Relaxed surfaces of Na2Mo6S3Se3 (P-3)

Miller indices refer to the conventional cell with roughly a = 8.5 Å, c = 8.9 Å. A slab's termination, or an adsorbate's site, needn't be the most stable one. Unless it was free, the lattice is the bulk crystal's, which may come from another functional.

A (11-20) slab (36 Mo, 12 Na, 18 S and 18 Se atoms), relaxed in r2SCAN+rVV10:
84
Lattice="8.8741 0 0 0 14.7065 0 0 0 29.225" pbc="T T F"
Se 5.546 7.921 7.403
S 1.104 7.89 7.568
Se 3.324 5.032 8.371
S 7.763 5.17 8.485
Mo 3.313 7.626 8.835
Mo 7.774 7.632 8.846
Mo 1.094 6.187 9.341
Mo 5.557 6.185 9.336
Se 3.322 10.218 9.369
S 7.766 10.082 9.466
Mo 1.098 8.755 9.863
Mo 5.553 8.763 9.858
Na 5.697 11.952 10.614
Na 3.181 2.664 10.674
Na 0.956 11.833 10.716
Na 7.907 2.676 10.811
Mo 3.316 5.907 10.833
Mo 7.771 5.912 10.836
Se 5.55 4.46 11.342
S 1.101 4.598 11.283
Mo 3.318 8.475 11.349
Mo 7.77 8.472 11.36
Se 5.549 0.638 11.599
S 1.107 0.67 11.784
Mo 1.098 7.03 11.843
Mo 5.552 7.034 11.842
S 1.102 9.471 12.3
Se 5.549 9.591 12.392
Se 3.315 12.489 12.551
S 7.775 12.616 12.632
Mo 3.319 0.344 13.134
Mo 7.773 0.341 13.133
S 7.77 6.757 13.189
Se 3.318 6.738 13.33
Mo 1.1 13.608 13.575
Mo 5.556 13.592 13.573
S 7.77 2.76 13.805
Se 3.322 2.905 13.75
Mo 1.101 1.463 14.17
Mo 5.555 1.455 14.157
Na 0.909 5.04 14.629
Na 5.768 4.999 14.629
Na 3.106 9.707 14.596
Na 7.965 9.667 14.596
Mo 7.773 13.244 15.055
Mo 3.319 13.252 15.068
S 1.104 11.946 15.42
Se 5.553 11.801 15.475
Mo 3.318 1.115 15.652
Mo 7.774 1.098 15.65
Se 5.557 7.969 15.895
S 1.104 7.949 16.036
Mo 1.101 14.365 16.092
Mo 5.555 14.363 16.091
S 1.1 2.09 16.593
Se 5.559 2.218 16.674
Se 3.325 5.116 16.833
S 7.773 5.235 16.925
Mo 3.322 7.672 17.383
Mo 7.776 7.677 17.382
S 7.767 14.036 17.441
Se 3.325 14.068 17.626
Mo 1.104 6.235 17.865
Mo 5.556 6.231 17.876
S 7.773 10.109 17.942
Se 3.324 10.247 17.883
Mo 1.103 8.795 18.389
Mo 5.558 8.8 18.392
Na 0.968 12.03 18.414
Na 7.918 2.873 18.509
Na 3.177 2.755 18.611
Na 5.693 12.042 18.551
Mo 3.321 5.943 19.367
Mo 7.776 5.951 19.362
S 1.108 4.624 19.759
Se 5.552 4.488 19.856
Mo 3.317 8.521 19.889
Mo 7.781 8.52 19.884
Mo 1.1 7.075 20.379
Mo 5.561 7.08 20.39
S 1.111 9.536 20.74
Se 5.551 9.675 20.854
S 7.77 6.816 21.657
Se 3.328 6.785 21.822

A (01-11) slab (24 Mo, 8 Na, 12 S and 12 Se atoms), relaxed in r2SCAN+rVV10 with the first 20 atoms held:
56
Lattice="8.4908 0 0 -4.2454 11.5248 0 0 0 28.1518" pbc="T T F"
Mo 2.765 4.056 12.218
S -2.273 6.875 12.159
Mo 3.21 1.433 12.495
Mo 5.284 4.545 12.808
Mo 5.73 1.929 13.094
Se -2.057 10.521 13.072
Na 0 5.56 13.708
Mo 0.449 11.001 13.677
Se 1.288 2.559 13.88
S 3.416 5.605 14.068
S 0.83 8.47 14.084
Se 2.957 11.516 14.272
Na 4.245 8.515 14.443
Mo 3.797 3.074 14.475
Mo 2.761 0.621 15.058
Se 6.303 3.554 15.08
Mo -1.038 9.53 15.343
Mo 5.281 1.117 15.656
Mo 1.481 10.019 15.934
S -1.972 7.2 15.993
Se 2.275 5.801 7.403
Mo 4.69 6.334 8.113
S 5.142 3.781 8.475
Se -1.329 6.914 8.626
Na 0.091 4.334 8.929
Mo 2.872 7.38 9.327
Mo 3.214 4.806 9.666
Mo 5.163 7.894 9.919
Mo 5.761 5.341 10.286
S 2.262 2.485 10.352
Mo 4.7 2.927 10.801
Se 5.126 0.28 11.134
S 1.459 5.906 11.072
Se 3.297 9.08 11.246
Na 0.078 8.44 11.299
S 7.06 3.402 11.449
Na -0.082 0.552 11.515
Mo 3.798 6.49 11.669
Mo 0.447 7.585 16.482
Na 0.082 1.998 16.636
S -2.815 10.673 16.702
Se 0.949 4.995 16.906
Na 4.168 5.635 16.853
Se 3.365 2.27 17.017
S 2.786 8.169 17.079
Mo -0.455 11.148 17.351
S 6.229 0.065 17.8
Mo -1.515 8.734 17.866
Mo -0.917 6.181 18.233
Mo 1.031 9.269 18.486
Mo 1.373 6.695 18.825
Na 4.155 9.741 19.223
Se 5.575 7.161 19.525
S -0.897 10.294 19.677
Mo -0.445 7.741 20.039
Se 1.97 8.274 20.749

A (10-11) slab (24 Mo, 8 Na, 12 S and 12 Se atoms), relaxed in r2SCAN+rVV10 with the first 21 atoms held:
56
Lattice="8.4908 0 0 4.2454 11.5248 0 0 0 28.0538" pbc="T T F"
S 6.218 1.649 12.041
Mo 2.761 4.471 12.096
Mo 3.21 7.141 12.418
Mo 5.281 3.976 12.695
Mo 5.73 6.645 13.017
S 10.764 9.467 13.072
Na 8.491 2.967 13.593
Mo 4.688 9.048 13.559
Se 9.779 5.99 13.782
S 0.83 0.054 13.965
Se 3.346 2.853 14.075
Na 8.491 11.234 14.076
S 7.048 8.55 14.179
Mo 3.797 5.5 14.398
Mo 11.256 7.9 14.944
Se 6.303 4.995 14.982
Mo 11.698 10.538 15.241
Mo 5.284 7.411 15.534
Se 6.434 1.429 15.793
Mo 5.726 10.049 15.831
Mo 0.449 0.924 16.377
S 2.358 2.656 7.434
Mo 4.684 2.176 8.007
S 5.133 4.747 8.368
S 7.018 1.649 8.578
Na 8.591 3.945 8.599
Mo 2.881 1.12 9.243
Mo 3.215 3.698 9.546
Mo 5.185 0.629 9.825
Se 10.674 6.134 10.139
Mo 5.761 3.175 10.164
Mo 4.703 5.606 10.698
S 1.46 2.606 10.955
Se 5.13 8.274 11.032
S 7.625 11.084 11.108
Na 0.102 0.083 11.215
Se 7.209 5.146 11.33
Mo 3.798 2.021 11.557
Na 8.379 8.3 11.588
Na 8.582 6.554 16.526
S 9.92 9.379 16.584
Se 9.44 3.547 16.838
S 3.418 6.358 16.789
Na 4.126 3.191 16.937
Se 2.933 0.387 16.987
Mo 3.789 8.894 17.223
S 6.228 8.464 17.686
Mo 11.206 11.321 17.767
Mo 7.578 2.353 18.151
Mo 5.271 10.771 18.398
Mo 1.37 1.831 18.741
Na 8.444 10.282 19.259
Se 5.578 1.389 19.443
Se 11.765 9.655 19.697
Mo 8.042 0.799 19.954
Se 1.96 0.247 20.664
